Relaxed structures from a DFT study of Cd on Sn's site in free-standing monolayer 1T-SnS2

They can include metastable forms and reference structures, such as a clean host or a free molecule. Learned potentials proposed many of the starting structures, and made any amorphous part.

A slab (CdS72Sn35, charge +2), relaxed in r2SCAN+rVV10:
108
Lattice="21.931 0 0 -10.9655 18.9928 0 0 0 19" pbc="T T F"
S 19.057 2.553 7.624
S 17.43 1.276 7.754
S 18.079 4.372 7.858
S 12.857 1.015 8.139
S 5.46 1.07 8.139
S 9.143 1.061 8.084
S 7.29 4.223 8.111
S 10.962 4.215 8.073
S 14.622 4.196 8.092
S 5.47 7.382 8.117
S 9.134 7.382 8.089
S 12.806 7.379 8.086
S -0.004 10.534 8.138
S 3.646 10.532 8.1
S 7.303 10.54 8.092
S 10.965 10.549 8.094
S 14.641 10.52 8.103
S -5.47 13.707 8.086
S -1.822 13.705 8.101
S 1.832 13.718 8.091
S 5.468 13.696 8.069
S 9.121 13.691 8.099
S 12.792 13.71 8.112
S 10.954 16.83 8.131
S -7.308 16.896 8.097
S -3.647 16.879 8.082
S 0.018 16.885 8.114
S 7.285 16.886 8.121
S 1.826 1.15 8.231
S 3.611 4.239 8.195
S 16.525 7.309 8.19
S 1.799 7.365 8.164
S -3.642 10.519 8.156
S 3.675 16.962 8.158
S -1.844 7.368 8.278
S -0.184 4.175 8.385
Sn 12.752 3.178 9.531
Sn 10.948 6.339 9.548
Sn 5.48 15.74 9.54
Sn 5.491 3.158 9.618
Sn 9.117 3.171 9.557
Sn 16.434 3.329 9.593
Sn 3.682 6.336 9.624
Sn 7.31 6.332 9.575
Sn 14.58 6.38 9.578
Sn 1.847 9.51 9.602
Sn 5.497 9.49 9.571
Sn 9.14 9.496 9.561
Sn 12.778 9.519 9.563
Sn -5.499 9.557 9.621
Sn 3.656 12.635 9.554
Sn 7.328 12.639 9.561
Sn -7.316 12.679 9.557
Sn -3.67 12.686 9.577
Sn -0.009 12.664 9.574
Sn 10.975 12.666 9.577
Sn -9.134 15.849 9.593
Sn -5.504 15.834 9.554
Sn -1.862 15.821 9.562
Sn 1.779 15.77 9.582
Sn 9.202 15.798 9.554
Sn -7.328 18.97 9.634
Sn -3.684 18.986 9.559
Sn -0.086 18.981 9.573
Sn 1.904 3.119 9.748
Sn 0.051 6.397 9.709
Sn -1.808 9.56 9.66
Sn 7.255 18.812 9.741
Sn -3.644 6.517 9.837
Cd -10.786 18.9 9.79
Sn 3.409 18.863 9.784
Sn -1.581 3.263 10.228
S 7.354 2.103 11.046
S 11.002 2.099 11.02
S 14.736 2.077 10.956
S 18.27 2.165 10.995
S 9.164 5.267 11.027
S 12.812 5.251 11.021
S 7.324 8.44 11.037
S 10.979 8.423 11.024
S 14.618 8.444 11.049
S 1.833 11.632 11.043
S 5.484 11.618 11.026
S 9.142 11.594 11.036
S 12.799 11.594 11.037
S -7.29 14.734 11.027
S -3.662 14.779 11.035
S -0.021 14.764 11.047
S 3.649 14.785 11.025
S 7.306 14.785 11.016
S -5.433 17.925 11.042
S -1.846 17.932 11.038
S 9.075 17.982 11.046
S 1.84 5.298 11.134
S 5.512 5.282 11.075
S 16.432 5.298 11.11
S 0.017 8.496 11.133
S 3.667 8.459 11.063
S -5.491 11.631 11.058
S -1.828 11.653 11.078
S 10.957 14.752 11.072
S 5.395 17.984 11.074
S 3.74 2.101 11.156
S -3.675 8.565 11.197
S -8.94 17.805 11.181
S 1.692 17.873 11.163
S -1.889 5.423 11.32
S 0.137 2.112 11.376

A slab (CdS72Sn35, charge +2), relaxed in r2SCAN+rVV10:
108
Lattice="21.931 0 0 -10.9655 18.9928 0 0 0 19" pbc="T T F"
S 2.143 1.252 7.6
S 10.865 16.192 7.784
S 5.735 1.144 8.015
Cd -10.501 18.519 8.033
S 3.724 4.328 8.076
S -0.183 4.361 8.196
S 9.039 13.506 8.238
S 12.839 13.541 8.232
S -7.5 16.896 8.213
S 9.237 1.05 8.343
S 7.373 4.245 8.266
S 5.483 7.385 8.316
S 1.817 7.455 8.288
S 10.958 10.411 8.297
S 7.27 10.468 8.348
S -5.509 13.732 8.338
S -3.658 16.873 8.304
S 12.88 1.046 8.446
S 11.006 4.193 8.389
S 14.646 4.2 8.44
S 18.234 4.288 8.414
S 9.145 7.332 8.35
S 12.808 7.326 8.388
S 16.428 7.4 8.407
S -1.886 7.452 8.389
S 14.631 10.502 8.358
S -3.678 10.588 8.397
S -0.018 10.6 8.386
S 3.653 10.574 8.374
S -1.83 13.742 8.392
S 5.477 13.722 8.386
S 1.835 13.752 8.417
S 0.037 16.896 8.42
S 7.347 16.969 8.383
S 16.577 1.063 8.469
S 3.711 16.909 8.46
S 20.486 1.095 8.715
Sn 3.84 0.147 9.164
Sn 1.803 3.201 9.232
Sn 5.498 3.2 9.596
Sn 9.149 15.644 9.593
Sn 12.603 15.654 9.614
Sn 3.637 6.337 9.715
Sn 0.021 6.441 9.75
Sn 10.942 12.494 9.697
Sn -3.596 18.987 9.724
Sn 9.148 3.153 9.808
Sn 7.301 6.308 9.794
Sn 9.111 9.418 9.815
Sn 12.795 9.438 9.829
Sn 1.83 9.547 9.823
Sn 5.465 9.46 9.829
Sn 7.289 12.569 9.816
Sn 14.59 12.631 9.803
Sn -3.678 12.704 9.846
Sn -5.528 15.839 9.761
Sn -1.831 15.838 9.845
Sn 18.364 0.005 9.926
Sn 12.8 3.151 9.902
Sn 16.432 3.174 9.924
Sn 10.962 6.296 9.857
Sn 14.612 6.324 9.895
Sn -3.712 6.463 9.898
Sn 16.419 9.535 9.866
Sn -1.84 9.57 9.862
Sn -0.001 12.697 9.874
Sn 3.659 12.671 9.865
Sn 1.847 15.832 9.911
Sn 5.516 15.8 9.886
Sn 0.047 18.989 9.883
Sn 3.717 18.988 9.935
Sn -1.942 3.548 9.954
S -0.358 1.714 10.415
S 3.403 1.97 10.815
S -10.228 17.91 10.773
S 1.768 5.085 11.037
S -5.653 18.058 11.004
S 10.924 14.538 11.132
S 7.198 2.096 11.164
S 5.397 5.176 11.176
S 7.39 14.749 11.236
S -7.444 14.88 11.163
S 9.713 17.577 11.234
S 10.94 2.098 11.337
S 9.097 5.23 11.289
S 3.618 8.375 11.263
S 7.275 8.365 11.293
S 10.951 8.398 11.3
S 14.618 8.432 11.338
S 0.021 8.468 11.287
S 9.133 11.513 11.253
S 12.767 11.549 11.251
S 1.83 11.621 11.328
S 5.477 11.568 11.312
S -5.526 11.671 11.311
S -1.848 11.658 11.334
S -3.726 14.837 11.284
S -0.018 14.797 11.347
S -1.867 17.954 11.292
S 14.652 2.097 11.393
S 18.358 2.149 11.352
S 12.791 5.253 11.356
S 16.478 5.291 11.372
S -1.793 5.482 11.4
S -3.675 8.529 11.358
S 3.69 14.774 11.359
S 1.872 17.938 11.382
S 5.64 17.922 11.395

A slab (CdS72Sn35, charge +2, net moment 2 μB), relaxed in r2SCAN+rVV10:
108
Lattice="21.931 0 0 -10.9655 18.9928 0 0 0 19" pbc="T T F"
S 18.463 3.333 7.436
S 19.457 1.64 7.455
S 16.244 0.899 7.843
S 7.299 16.836 7.846
S 14.643 4.23 7.85
S 12.799 7.403 7.949
S 12.726 1.02 7.982
S 10.943 4.211 7.987
S 9.113 7.374 8.018
S 7.29 10.524 8.011
S 10.966 10.567 8.005
S 14.632 10.579 8.032
S 5.456 13.67 7.972
S 9.15 13.705 7.976
S 3.584 16.818 7.975
S 9.087 1.044 8.087
S 7.258 4.201 8.124
S 5.437 7.347 8.123
S 16.58 7.387 8.105
S 3.62 10.494 8.083
S -5.469 13.731 8.109
S -1.836 13.694 8.112
S 1.79 13.663 8.054
S 12.79 13.792 8.096
S -3.673 16.883 8.134
S -0.033 16.859 8.064
S 11.008 16.947 8.132
S 5.42 1.056 8.233
S -3.617 10.52 8.151
S -0.026 10.48 8.154
S -7.311 16.915 8.199
S 3.565 4.194 8.296
S -1.852 7.236 8.339
S 1.757 7.297 8.253
S 1.796 1.131 8.385
S -0.236 4.082 8.608
Sn 16.391 3.042 9.204
Sn 7.198 18.921 9.231
Sn 12.772 3.144 9.401
Sn 10.97 6.33 9.438
Sn 14.619 6.338 9.36
Sn 7.308 12.649 9.445
Sn 5.452 15.789 9.391
Sn 9.136 15.815 9.41
Sn 3.558 18.92 9.442
Sn 9.138 3.158 9.536
Sn 5.493 9.49 9.535
Sn 9.141 9.496 9.47
Sn 12.781 9.507 9.459
Sn 16.404 9.568 9.541
Sn 3.649 12.645 9.503
Sn -7.319 12.69 9.54
Sn 10.963 12.675 9.497
Sn 1.798 15.789 9.504
Sn -0.037 18.979 9.517
Sn 7.324 6.326 9.553
Sn 1.841 9.5 9.622
Sn -3.663 12.687 9.591
Sn -0.004 12.664 9.575
Sn -5.481 15.831 9.622
Sn -1.838 15.825 9.572
Sn -3.657 18.984 9.62
Sn 5.506 3.15 9.691
Sn 3.684 6.328 9.69
Sn -1.816 9.558 9.687
Sn -9.113 15.848 9.685
Sn -7.3 18.956 9.774
Sn 1.905 3.126 9.913
Sn 0.041 6.363 9.861
Sn -3.678 6.584 9.874
Cd -10.823 18.95 9.918
Sn -1.589 3.288 10.511
S 14.685 2.121 10.82
S 18.253 2.079 10.807
S 16.526 5.099 10.775
S 5.493 17.955 10.832
S 8.965 18.008 10.77
S 12.869 5.253 10.852
S 10.988 8.423 10.92
S 14.623 8.387 10.92
S 9.127 11.61 10.931
S 3.675 14.78 10.936
S 7.291 14.8 10.867
S 11.023 2.12 10.953
S 9.201 5.282 10.972
S 7.34 8.453 10.983
S -5.509 11.612 11.03
S 1.842 11.627 11.033
S 5.497 11.623 10.957
S 12.782 11.586 10.961
S 0.013 14.774 11.023
S 10.891 14.777 10.991
S -1.79 17.935 11.042
S 1.824 17.927 10.968
S 7.381 2.114 11.085
S 5.538 5.292 11.109
S 3.676 8.467 11.081
S -1.826 11.652 11.092
S -7.287 14.708 11.077
S -3.64 14.766 11.067
S -5.401 17.91 11.136
S -0.002 8.513 11.183
S -3.71 8.599 11.214
S 3.758 2.096 11.273
S 1.864 5.3 11.277
S -8.97 17.799 11.273
S -1.898 5.484 11.481
S 0.153 2.05 11.564

A slab (CdS72Sn35), relaxed in r2SCAN+rVV10:
108
Lattice="21.931 0 0 -10.9655 18.9928 0 0 0 19" pbc="T T F"
S 2.019 1.143 7.774
S 19.912 1.144 7.774
S 5.657 1.106 7.946
S 16.276 1.105 7.949
S 0 4.302 7.877
S 3.702 4.27 8.001
S 18.229 4.27 8.002
S -1.84 7.445 8.036
S 1.84 7.445 8.035
S 10.964 16.611 7.99
S 9.169 1.045 8.136
S 12.763 1.045 8.137
S 7.342 4.235 8.086
S 10.966 4.21 8.122
S 14.59 4.235 8.087
S 5.497 7.404 8.091
S 9.139 7.367 8.114
S 12.793 7.367 8.114
S 16.435 7.405 8.092
S 7.3 10.539 8.128
S 10.966 10.487 8.1
S 14.631 10.54 8.129
S -3.665 10.59 8.127
S 0 10.6 8.116
S 3.665 10.59 8.126
S 9.109 13.66 8.136
S 12.821 13.66 8.136
S -5.501 13.738 8.166
S -1.835 13.74 8.166
S 1.834 13.74 8.165
S 5.501 13.738 8.166
S -7.423 16.87 8.168
S -3.672 16.877 8.155
S 0 16.886 8.18
S 3.673 16.877 8.156
S 7.424 16.869 8.17
Cd 0 0.038 8.918
Sn 3.772 0.14 9.196
Sn 18.161 0.139 9.198
Sn -1.789 3.159 9.344
Sn 1.79 3.16 9.343
Sn 0 6.337 9.448
Sn 5.482 3.202 9.499
Sn 16.449 3.202 9.499
Sn -3.642 6.343 9.506
Sn 3.642 6.343 9.505
Sn 7.329 0.005 9.579
Sn 10.966 0.003 9.633
Sn 14.603 0.005 9.581
Sn 9.139 3.166 9.587
Sn 12.793 3.165 9.588
Sn 7.301 6.327 9.572
Sn 10.966 6.317 9.59
Sn 14.63 6.326 9.573
Sn -5.48 9.496 9.583
Sn -1.827 9.511 9.56
Sn 1.826 9.511 9.559
Sn 5.48 9.496 9.582
Sn 9.123 9.458 9.586
Sn 12.808 9.458 9.586
Sn 7.329 12.642 9.62
Sn 10.965 12.557 9.554
Sn 14.601 12.644 9.62
Sn -3.668 12.677 9.623
Sn 0 12.674 9.623
Sn 3.667 12.677 9.623
Sn -5.529 15.84 9.629
Sn -1.84 15.83 9.638
Sn 1.84 15.83 9.638
Sn 5.529 15.839 9.631
Sn 9.267 15.755 9.637
Sn 12.662 15.758 9.634
S 0.001 2.107 10.713
S 3.607 2.045 10.849
S 18.326 2.045 10.85
S -1.818 5.249 10.891
S 1.819 5.249 10.891
S 7.272 2.121 11.013
S 14.66 2.121 11.014
S 5.452 5.255 11.003
S 9.127 5.265 11.049
S 16.48 5.255 11.004
S -3.646 8.432 11.018
S 0 8.419 10.986
S 3.646 8.432 11.016
S -5.612 18.023 10.951
S 5.613 18.022 10.953
S 10.966 2.12 11.075
S 12.804 5.265 11.05
S 7.292 8.406 11.052
S 10.966 8.41 11.051
S 14.639 8.406 11.053
S 9.132 11.523 11.061
S 12.798 11.523 11.061
S -5.492 11.607 11.076
S -1.832 11.606 11.068
S 1.832 11.605 11.067
S 5.491 11.605 11.075
S 10.967 14.497 11.101
S -7.366 14.803 11.081
S -3.684 14.796 11.096
S 0 14.782 11.1
S 3.684 14.795 11.097
S 7.363 14.8 11.083
S -1.853 17.951 11.092
S 1.853 17.951 11.093
S -9.919 17.709 11.226
S 9.908 17.709 11.223

A slab (CdS72Sn35), relaxed in r2SCAN+rVV10:
108
Lattice="21.931 0 0 -10.9655 18.9928 0 0 0 19" pbc="T T F"
S 18.35 3.621 7.731
S 19.536 1.892 7.877
S 14.645 4.205 7.917
S 12.81 7.395 7.928
S 14.643 10.538 7.94
S -5.465 13.717 7.946
S 7.281 16.956 7.925
S 16.304 0.941 7.968
S 12.759 1.039 7.963
S 5.458 1.088 8.041
S 9.118 1.069 7.968
S 7.296 4.239 8.017
S 10.966 4.228 7.952
S 16.561 7.326 8.004
S 5.477 7.397 8.04
S 9.137 7.4 7.975
S -3.625 10.52 7.996
S 0.006 10.514 8.014
S 3.658 10.546 8.004
S 7.31 10.559 7.978
S 10.969 10.57 7.958
S -1.82 13.7 7.963
S 1.817 13.692 7.969
S 5.477 13.724 7.951
S 9.13 13.73 7.952
S 12.803 13.729 7.968
S -7.3 16.917 7.981
S -3.655 16.888 7.957
S -0.009 16.875 7.96
S 3.608 16.857 7.969
S 10.99 16.87 7.977
S 1.83 1.164 8.145
S 3.638 4.259 8.125
S -1.834 7.313 8.137
S 1.824 7.381 8.094
S -0.044 4.233 8.289
Sn 7.296 0.007 9.442
Sn 10.928 -0.002 9.425
Sn 16.419 3.079 9.37
Sn 9.135 3.174 9.445
Sn 12.779 3.158 9.403
Sn 10.975 6.343 9.411
Sn 14.624 6.326 9.368
Sn -5.494 9.534 9.43
Sn 9.153 9.522 9.433
Sn 12.793 9.516 9.406
Sn -7.312 12.686 9.408
Sn -3.661 12.683 9.427
Sn 0.001 12.668 9.444
Sn 3.667 12.672 9.44
Sn 7.332 12.694 9.42
Sn 10.97 12.708 9.428
Sn -5.499 15.847 9.426
Sn -1.844 15.834 9.417
Sn 1.806 15.807 9.433
Sn 5.478 15.832 9.406
Sn 9.17 15.905 9.373
Sn 3.631 0.002 9.529
Sn 18.146 0.002 9.469
Sn 5.495 3.173 9.531
Sn 7.329 6.348 9.478
Sn -1.804 9.532 9.504
Sn 1.857 9.512 9.503
Sn 5.51 9.519 9.473
Sn -9.146 15.875 9.454
Sn 3.569 18.947 9.471
Sn 3.692 6.349 9.565
Sn 0.065 6.351 9.633
Sn 1.881 3.152 9.664
Sn -3.639 6.498 9.689
Cd -10.806 18.937 9.721
Sn -1.646 3.132 9.977
S 16.479 5.211 10.826
S 9.006 18.035 10.822
S 7.358 2.115 10.939
S 10.977 2.118 10.891
S 14.607 2.125 10.886
S 9.185 5.289 10.909
S 12.83 5.278 10.856
S 10.997 8.443 10.881
S 14.642 8.419 10.858
S 7.349 8.468 10.929
S -5.485 11.612 10.887
S -1.83 11.638 10.925
S 1.831 11.631 10.927
S 5.505 11.644 10.907
S 9.154 11.626 10.894
S 12.806 11.602 10.879
S -7.288 14.736 10.884
S -3.654 14.776 10.888
S -0.014 14.775 10.9
S 3.652 14.778 10.895
S 7.321 14.819 10.85
S 10.944 14.792 10.906
S -5.423 17.931 10.921
S -1.826 17.937 10.896
S 1.771 17.924 10.918
S 5.407 17.922 10.926
S 18.184 2.121 10.997
S 5.545 5.302 10.994
S -0.001 8.489 11.01
S 3.689 8.491 10.979
S -3.675 8.553 11.032
S 3.742 2.114 11.06
S -1.897 5.34 11.119
S 1.89 5.332 11.092
S -8.931 17.805 11.068
S 0.126 2.159 11.269

A slab (CdS72Sn35), relaxed in r2SCAN+rVV10:
108
Lattice="21.931 0 0 -10.9655 18.9928 0 0 0 19" pbc="T T F"
S 3.7 0.914 7.667
S 5.661 1.417 7.915
S 9.131 1.1 8.136
S 12.793 1.075 8.187
S 16.451 1.059 8.241
S 20.063 1.085 8.248
S 7.338 4.342 8.243
S 10.98 4.254 8.234
S -0.009 10.552 8.246
S -1.854 13.696 8.204
S 1.813 13.711 8.209
S 5.476 13.707 8.241
S -3.71 16.858 8.164
S -0.019 16.886 8.161
S 3.645 16.878 8.194
S 7.304 16.862 8.235
S 0.091 4.221 8.309
S 14.639 4.23 8.255
S 18.294 4.238 8.264
S 3.576 4.293 8.34
S -1.82 7.385 8.258
S 1.827 7.413 8.3
S 5.491 7.42 8.296
S 9.151 7.421 8.302
S 12.799 7.391 8.3
S 16.45 7.38 8.281
S -3.664 10.521 8.258
S 7.318 10.55 8.298
S 10.965 10.534 8.334
S 14.614 10.52 8.316
S 3.65 10.556 8.263
S -5.497 13.635 8.251
S 12.776 13.619 8.335
S 9.141 13.689 8.32
S -7.369 16.689 8.302
S 10.986 16.77 8.305
Sn 10.976 0.007 9.618
Sn -1.835 15.819 9.621
Sn 1.824 15.837 9.648
Sn -3.604 18.977 9.576
Sn 16.472 3.147 9.722
Sn 20.125 3.113 9.707
Sn 9.154 3.201 9.663
Sn 12.809 3.166 9.692
Sn 5.504 3.276 9.701
Sn 14.631 6.315 9.749
Sn 18.279 6.311 9.735
Sn -0.024 6.375 9.747
Sn -1.836 9.501 9.721
Sn 1.819 9.536 9.736
Sn -3.662 12.632 9.708
Sn -0.009 12.675 9.682
Sn 3.651 12.686 9.7
Sn 7.301 12.673 9.747
Sn -5.506 15.729 9.681
Sn 5.484 15.838 9.69
Sn 3.656 18.991 9.666
Sn 7.333 18.977 9.717
Sn 10.979 6.338 9.755
Sn 3.676 6.423 9.774
Sn 7.34 6.382 9.767
Sn 5.487 9.539 9.75
Sn 9.145 9.505 9.792
Sn 12.794 9.478 9.798
Sn 16.447 9.469 9.759
Sn 10.944 12.632 9.815
Sn 14.605 12.614 9.795
Sn 12.721 15.731 9.787
Sn 9.126 15.84 9.762
Sn -7.424 18.762 9.871
Cd 10.801 18.881 9.863
Sn 1.826 3.401 9.984
S 3.684 2.066 11.083
S 7.307 2.088 11.064
S 10.943 2.092 11.114
S -3.647 14.792 11.137
S -0.023 14.8 11.116
S 3.623 14.793 11.145
S -1.848 17.949 11.072
S 1.786 17.945 11.108
S 5.421 17.942 11.147
S -5.433 17.994 11.061
S 0.089 2.147 11.16
S 14.604 2.098 11.159
S 18.281 2.11 11.201
S 12.792 5.247 11.198
S -1.811 5.265 11.183
S 5.493 5.293 11.227
S 9.147 5.257 11.203
S 16.454 5.255 11.203
S -3.638 8.427 11.202
S 14.633 8.409 11.238
S -0.011 8.48 11.206
S 3.659 8.502 11.229
S 7.298 8.453 11.243
S -5.456 11.582 11.219
S -1.827 11.627 11.172
S 1.81 11.645 11.175
S 5.455 11.626 11.204
S -7.285 14.723 11.239
S 7.261 14.747 11.194
S 1.849 5.445 11.333
S 10.965 8.414 11.254
S 9.108 11.587 11.261
S 12.793 11.564 11.279
S 10.933 14.722 11.287
S 8.935 17.832 11.294
S -9.137 17.859 11.268

A slab (CdS72Sn35, net moment 2 μB), relaxed in r2SCAN+rVV10:
108
Lattice="21.931 0 0 -10.9655 18.9928 0 0 0 19" pbc="T T F"
S 1.877 1.085 8.028
S 5.486 1.055 8.028
S 9.139 1.054 8.023
S 12.793 1.054 8.025
S 16.445 1.056 8.033
S 20.05 1.085 8.032
S -0.001 4.23 8.028
S 3.656 4.224 8.028
S 7.307 4.219 8.026
S 10.966 4.22 8.022
S 14.624 4.219 8.028
S 18.273 4.223 8.031
S -1.829 7.388 8.027
S 1.828 7.389 8.026
S 5.482 7.387 8.022
S 9.137 7.387 8.021
S 12.794 7.387 8.022
S 16.448 7.387 8.024
S -3.655 10.552 8.025
S 0 10.553 8.024
S 3.655 10.553 8.026
S 7.309 10.553 8.024
S 10.965 10.556 8.027
S 14.621 10.552 8.023
S -5.482 13.716 8.027
S -1.827 13.717 8.024
S 1.828 13.717 8.025
S 5.482 13.716 8.03
S 9.136 13.715 8.032
S 12.794 13.715 8.031
S 10.964 16.823 8.031
S -7.304 16.878 8.027
S -3.653 16.882 8.026
S 0 16.883 8.026
S 3.654 16.883 8.03
S 7.303 16.879 8.032
Cd 0 0.001 9.508
Sn 3.653 0 9.5
Sn 7.312 0 9.492
Sn 10.965 0.001 9.49
Sn 14.618 0.001 9.496
Sn 18.277 0.001 9.506
Sn -1.827 3.165 9.503
Sn 1.826 3.164 9.499
Sn 5.48 3.164 9.498
Sn 9.137 3.167 9.488
Sn 12.793 3.167 9.49
Sn 16.45 3.165 9.503
Sn -3.657 6.334 9.494
Sn 0 6.328 9.49
Sn 3.656 6.333 9.492
Sn 7.31 6.33 9.488
Sn 10.965 6.331 9.486
Sn 14.62 6.331 9.49
Sn -5.483 9.497 9.49
Sn -1.827 9.497 9.49
Sn 1.827 9.497 9.49
Sn 5.483 9.497 9.49
Sn 9.138 9.497 9.489
Sn 12.792 9.497 9.489
Sn -7.309 12.66 9.493
Sn -3.655 12.663 9.49
Sn 0 12.662 9.49
Sn 3.655 12.663 9.492
Sn 7.309 12.66 9.495
Sn 10.965 12.665 9.501
Sn -9.14 15.829 9.502
Sn -5.486 15.83 9.49
Sn -1.828 15.827 9.491
Sn 1.828 15.827 9.492
Sn 5.485 15.829 9.494
Sn 9.138 15.83 9.505
S 3.666 2.117 10.969
S 7.315 2.112 10.957
S 10.965 2.111 10.954
S 14.614 2.112 10.961
S 18.264 2.118 10.974
S 0.001 2.174 10.976
S -1.831 5.285 10.964
S 1.831 5.284 10.963
S 5.486 5.28 10.957
S 9.139 5.277 10.953
S 12.791 5.278 10.954
S 16.444 5.282 10.96
S -3.657 8.444 10.958
S 0 8.442 10.956
S 3.656 8.443 10.958
S 7.31 8.441 10.954
S 10.965 8.439 10.954
S 14.62 8.442 10.954
S -5.482 11.605 10.958
S -1.828 11.607 10.956
S 1.827 11.607 10.956
S 5.481 11.604 10.959
S 9.136 11.601 10.96
S 12.795 11.602 10.959
S -7.305 14.766 10.964
S -3.655 14.772 10.956
S 0 14.772 10.957
S 3.654 14.772 10.959
S 7.305 14.765 10.967
S 10.965 14.759 10.973
S -9.083 17.907 10.976
S -5.474 17.937 10.963
S -1.826 17.939 10.958
S 1.824 17.938 10.96
S 5.474 17.937 10.967
S 9.085 17.908 10.979

A slab (CdS72Sn35, charge +1, net moment 1 μB), relaxed in r2SCAN+rVV10:
108
Lattice="21.931 0 0 -10.9655 18.9928 0 0 0 19" pbc="T T F"
S 19.562 1.693 7.827
S 18.467 3.512 7.798
S 16.27 0.94 7.994
S 10.962 4.224 8.047
S 14.655 4.206 7.981
S 12.809 7.4 8.001
S 7.31 10.561 8.041
S 10.972 10.581 8.029
S 14.636 10.572 8.03
S 5.474 13.722 8.026
S 9.145 13.745 8.017
S 7.289 16.923 7.975
S 12.74 1.037 8.062
S 9.108 1.064 8.103
S 7.296 4.226 8.118
S 1.823 7.38 8.149
S 5.477 7.387 8.106
S 9.136 7.395 8.05
S 16.559 7.362 8.092
S -3.628 10.544 8.1
S 0.001 10.53 8.099
S 3.655 10.549 8.079
S -5.465 13.739 8.078
S -1.825 13.72 8.089
S 1.812 13.703 8.069
S 12.796 13.784 8.08
S -7.296 16.916 8.141
S -3.657 16.897 8.111
S -0.017 16.883 8.09
S 3.597 16.856 8.053
S 10.991 16.943 8.106
S 1.836 1.11 8.227
S 5.448 1.071 8.176
S 3.643 4.232 8.184
S -1.857 7.324 8.201
S -0.03 4.224 8.278
Sn 18.154 0 9.447
Sn 16.408 3.05 9.411
Sn 14.629 6.332 9.433
Sn 12.778 3.159 9.492
Sn 10.977 6.345 9.492
Sn 5.503 9.515 9.542
Sn 9.152 9.519 9.5
Sn 12.794 9.517 9.481
Sn -5.503 9.558 9.523
Sn -7.309 12.698 9.52
Sn 3.661 12.671 9.526
Sn 7.32 12.684 9.488
Sn 10.972 12.701 9.509
Sn 1.805 15.811 9.544
Sn 5.464 15.828 9.476
Sn 9.14 15.868 9.462
Sn 3.567 18.947 9.544
Sn 7.307 0.008 9.597
Sn 10.931 0.003 9.557
Sn 5.497 3.172 9.636
Sn 9.138 3.177 9.562
Sn 3.685 6.349 9.622
Sn 7.329 6.346 9.559
Sn 1.852 9.515 9.575
Sn -1.8 9.554 9.594
Sn -3.656 12.693 9.553
Sn 0.004 12.677 9.552
Sn -5.481 15.846 9.582
Sn -1.835 15.839 9.563
Sn -9.114 15.872 9.629
Sn 1.873 3.168 9.701
Sn 0.049 6.358 9.663
Sn -7.307 18.982 9.692
Sn -3.643 6.557 9.792
Cd -10.831 18.96 9.783
Sn -1.729 3.191 9.864
S 16.514 5.184 10.862
S 12.847 5.283 10.932
S 14.642 8.419 10.938
S 7.311 14.814 10.932
S 9.022 18.022 10.868
S 10.987 2.131 11.007
S 14.623 2.125 10.959
S 18.211 2.093 10.992
S 9.184 5.303 11.003
S 3.678 8.478 11.046
S 7.343 8.473 10.998
S 10.995 8.452 10.955
S -5.491 11.619 11
S -1.821 11.64 11.037
S 1.837 11.624 11.017
S 5.504 11.638 10.983
S 9.147 11.632 10.96
S 12.8 11.608 10.964
S -7.283 14.731 11.036
S -3.646 14.773 11.035
S 0 14.774 11.025
S 3.665 14.779 10.985
S 10.926 14.799 10.994
S -1.813 17.943 11.044
S 1.799 17.929 11.028
S 5.454 17.935 10.969
S 7.346 2.129 11.067
S 1.854 5.314 11.135
S 5.522 5.308 11.071
S -0.002 8.478 11.073
S -3.674 8.584 11.139
S -5.419 17.933 11.086
S 0.036 2.133 11.202
S 3.697 2.132 11.15
S -1.878 5.336 11.153
S -8.971 17.838 11.191
